Crystal record: CuHgAlSe3 (Cm)

CuHgAlSe3 was modelled from CuCdAlS3 (Cm; itself a constructed crystal) by replacing S by Se, then replacing Cd by Hg.

How was it computed?
VASP relaxed the cell in HSE06, with PBE PAW potentials (Al, Cu, Se, Hg), a 500 eV cutoff, Gaussian smearing of 0.02 eV, 25% exact exchange screened at 0.2 1/Å, and energies, forces and stresses corrected to twice the k-points along each axis by r2SCAN's change. A copy was also relaxed with r2SCAN (VASP) and the machine-learned potential SevenNet-l3i5.

Computing times, on virtual CPUs of a shared Intel Xeon server
Method | k-points | One run
HSE06 (VASP) | 4×3×4 | 11 min on 8 CPUs
r2SCAN (VASP) | 6×5×6 | 4.4 min on 2 CPUs
MS2 (VASP) | 6×5×6 | 3.3 min on 4 CPUs
B3LYP (VASP) | 3×3×3 | 1.7 min on 4 CPUs
SevenNet-l3i5 | n/a | under 1 s on 1 CPU
One run is the wall time to compute the 6-atom cell from scratch, at fixed geometry with those k-points, plus any analysis of its bands, orbitals and charges, which differs between methods. Semilocal runs correct the energies, forces and stresses of HSE06 (VASP) for a coarse k-mesh, and a single run's time leaves them out.

Spin-orbit coupling is left out of the properties listed below, though the crystal holds Hg. The HSE06 k-mesh is coarse, which can put its gap about 0.05 eV off.

Where are the atoms?
The crystal is monoclinic (Cm). Its primitive cell in extended XYZ format, in Å:
6
Lattice="0 4.0566 0 -2.507 0 5.2979 6.7751 -2.0283 -0.0323" pbc="T T T"
Al 3.727 0 1.938
Se 4.407 2.028 0.699
Se 4.76 0 4.062
Se 1.353 0 2.08
Cu 0.009 0 0.013
Hg 0.563 2.028 3.613

What does the calculation predict?
Property | Method and value
Band gap (eV) | HSE06 gives 0.93, r2SCAN gives 0.19
Formation energy (eV/atom) | HSE06 gives −0.627, r2SCAN gives −0.571, SevenNet-l3i5 gives −0.484
Volume per atom (Å³) | HSE06 gives 24.21, r2SCAN gives 24.01, SevenNet-l3i5 gives 24.85
Bulk modulus (GPa) | SevenNet-l3i5 gives 54

In HSE06 the valence edge is mainly Se p and Cu d; the conduction edge is mainly Se s and Hg s. The hybrid B3LYP in the program VASP disagrees on the band gap, giving 1.25 eV.

What is known of its stability?
At 0 K, SG4 in the program VASP finds no imaginary vibration at the zone centre.